Relaxed point defects in SbIZn2 (I-42d)

Each is one defect in a periodic cell, named by the atoms that it adds and removes. Nearby atoms may have rearranged, and its site needn't be the most stable one. Unless it was free, the lattice is the bulk crystal's, which may come from another functional.

One interstitial H atom (HI12Sb12Zn24, charge +1), loosely relaxed in r2SCAN+rVV10:
49
Lattice="3.0994 -9.2983 -6.314 3.0994 9.2983 -6.314 9.2983 -3.0994 6.314" pbc="T T T"
Sb 6.239 -0.003 -12.56
Sb 6.245 -3.196 -9.468
I 9.307 -0.005 -9.434
Zn 4.915 1.457 -8.113
Zn 7.813 -1.892 -7.923
Zn 4.707 -4.416 -7.834
H 3.647 1.926 -6.972
I 6.238 -6.221 -6.257
Sb 3.138 -3.146 -6.278
Sb 9.322 -3.138 -6.295
I 6.251 -0.064 -6.286
I 12.412 -0.019 -6.277
Zn 10.592 -1.558 -4.761
Zn 4.396 -7.72 -4.687
Zn 14.302 -4.742 -4.746
Zn 8.035 -4.643 -4.688
Zn 4.352 -1.59 -4.681
Zn 8.127 1.541 -4.681
Zn 4.638 4.642 -4.648
I 12.419 -3.193 -3.162
Sb 9.314 -6.191 -3.122
Sb 3.125 -6.139 -3.117
I 6.203 -3.092 -3.109
Sb 9.338 -0.072 -3.123
Sb 3.118 0.016 -3.143
I 6.265 3.048 -3.115
Sb 9.328 6.19 -3.125
Zn 7.771 -7.493 -1.568
Zn 1.561 -1.234 -1.556
Zn 10.868 1.302 -1.64
Zn 10.863 -11.178 -1.513
Zn 10.863 -4.981 -1.508
Zn 4.698 -4.935 -1.503
Zn 7.785 -1.304 -1.518
Zn 4.658 1.216 -1.514
Zn 7.795 4.912 -1.546
Sb 6.263 -6.213 0.036
I 3.155 -3.097 0.036
Sb 6.24 -0.018 0.041
I 9.344 3.064 0.007
I 9.366 -3.086 0.051
Sb 12.29 0.178 0.207
Zn 11.095 -7.779 1.574
Zn 7.509 -4.624 1.594
Zn 4.961 -1.538 1.638
Zn 7.466 1.577 1.594
Zn 11.03 -1.495 1.739
I 9.326 -6.195 3.19
I 9.257 0.009 3.25

One interstitial H atom (HI12Sb12Zn24, charge -1), loosely relaxed in r2SCAN+rVV10:
49
Lattice="3.0994 -9.2983 -6.314 3.0994 9.2983 -6.314 9.2983 -3.0994 6.314" pbc="T T T"
Sb 6.166 -3.096 -9.412
I 9.274 0.021 -9.441
Zn 4.649 -4.447 -7.858
Zn 4.593 1.933 -7.914
Zn 7.647 -1.781 -7.804
I 6.287 -6.182 -6.298
Sb 3.125 -3.095 -6.332
Sb 9.31 -2.948 -6.271
I 6.196 0.099 -6.275
Sb 3.103 3.175 -6.277
I 6.218 6.136 -6.288
Zn 8.312 -4.788 -4.802
Zn 4.442 -1.595 -4.757
Zn 4.403 -7.694 -4.746
Zn 14.261 -4.584 -4.658
Zn 8.163 1.583 -4.729
Zn 4.38 4.685 -4.673
Zn 10.58 -1.42 -4.641
Sb 9.591 -6.457 -3.348
I 6.249 -3.26 -3.255
Sb 3.094 -6.164 -3.175
Sb 3.139 -0.104 -3.164
I 12.393 -3.038 -3.118
I 6.235 3.186 -3.143
Sb 9.262 0.049 -3.02
Zn 7.908 -7.445 -1.675
Zn 7.54 -1.338 -1.726
Zn 4.634 1.334 -1.693
Zn 7.73 5.202 -1.654
Zn 4.698 -4.997 -1.582
Zn 10.854 -5.007 -1.647
Zn 1.54 -1.339 -1.599
Zn 10.876 -11.219 -1.528
Zn 10.139 0.951 -0.772
I 9.327 -3.097 -0.098
Sb 6.074 -0.009 -0.105
I 9.344 3.586 -0.121
I 9.347 -9.293 0.047
Sb 6.339 -6.205 -0.05
Sb 0.084 -0.023 0.047
H 9.191 0.657 0.565
Zn 7.821 1.27 1.282
Zn 7.562 -4.605 1.542
Zn 4.857 -1.47 1.547
Zn 11.114 -7.628 1.637
Zn 11.261 -1.614 1.57
Sb 6.24 -2.995 3.044
I 9.28 -6.17 3.133
I 9.468 -0.211 3.412

One interstitial H atom (HI12Sb12Zn24, atomic moments summing to 0.5 μB), loosely relaxed in r2SCAN+rVV10:
49
Lattice="3.0994 -9.2983 -6.314 3.0994 9.2983 -6.314 9.2983 -3.0994 6.314" pbc="T T T"
Sb 6.182 -3.062 -9.426
I 9.268 0.017 -9.45
Zn 4.673 -4.384 -7.856
Zn 4.55 1.927 -7.916
Zn 7.668 -1.781 -7.808
I 6.261 -6.167 -6.3
Sb 3.137 -3.073 -6.304
Sb 9.32 -2.964 -6.276
I 6.204 0.112 -6.292
I 6.215 6.135 -6.278
Sb 3.06 3.113 -6.221
Zn 8.261 -4.774 -4.824
Zn 4.493 -1.571 -4.754
Zn 8.161 1.595 -4.755
Zn 4.349 -7.717 -4.715
Zn 14.284 -4.568 -4.687
Zn 4.346 4.705 -4.703
Zn 10.595 -1.457 -4.647
Sb 9.503 -6.469 -3.354
Sb 3.066 -6.159 -3.154
I 6.277 -3.275 -3.245
I 6.246 3.217 -3.169
I 12.392 -3.051 -3.136
Sb 9.272 0.05 -3.07
Sb 3.271 -0.118 -3.048
Zn 7.865 -7.499 -1.654
Zn 10.912 -5.05 -1.701
Zn 7.604 -1.351 -1.734
Zn 4.687 1.526 -1.668
Zn 4.698 -5.002 -1.582
Zn 1.56 -1.341 -1.583
Zn 7.756 5.191 -1.639
Zn 10.858 -11.144 -1.536
Zn 10.119 0.877 -0.799
I 9.355 -3.092 -0.077
Sb 6.038 -0.037 -0.148
I 9.349 -9.284 0.043
Sb 6.351 -6.18 -0.043
Sb 0.07 0.006 0
I 9.325 3.483 -0.049
H 8.942 0.481 0.402
Zn 7.841 1.347 1.312
Zn 7.606 -4.6 1.547
Zn 11.116 -7.624 1.639
Zn 4.848 -1.503 1.569
Zn 11.279 -1.644 1.698
Sb 6.267 -3.005 3.055
I 9.315 -6.149 3.15
I 9.482 -0.135 3.365
